Relaxed surfaces of SnS (Pnma)

Miller indices refer to the conventional cell with roughly a = 11.2 Å, b = 4.0 Å, c = 4.4 Å. A slab's termination, or an adsorbate's site, needn't be the most stable one. Unless it was free, the lattice is the bulk crystal's, which may come from another functional.

A (100) slab (4 S and 4 Sn atoms), relaxed in r2SCAN+rVV10:
8
Lattice="3.9563 0 0 0 4.444 0 0 0 22.8061" pbc="T T F"
Sn 0.989 1.703 7.151
S 2.967 4.407 7.5
S 0.989 2.184 9.698
Sn 2.967 3.921 10.054
Sn 0.989 0.524 12.752
S 2.967 2.26 13.108
S 0.989 0.037 15.306
Sn 2.967 2.741 15.655
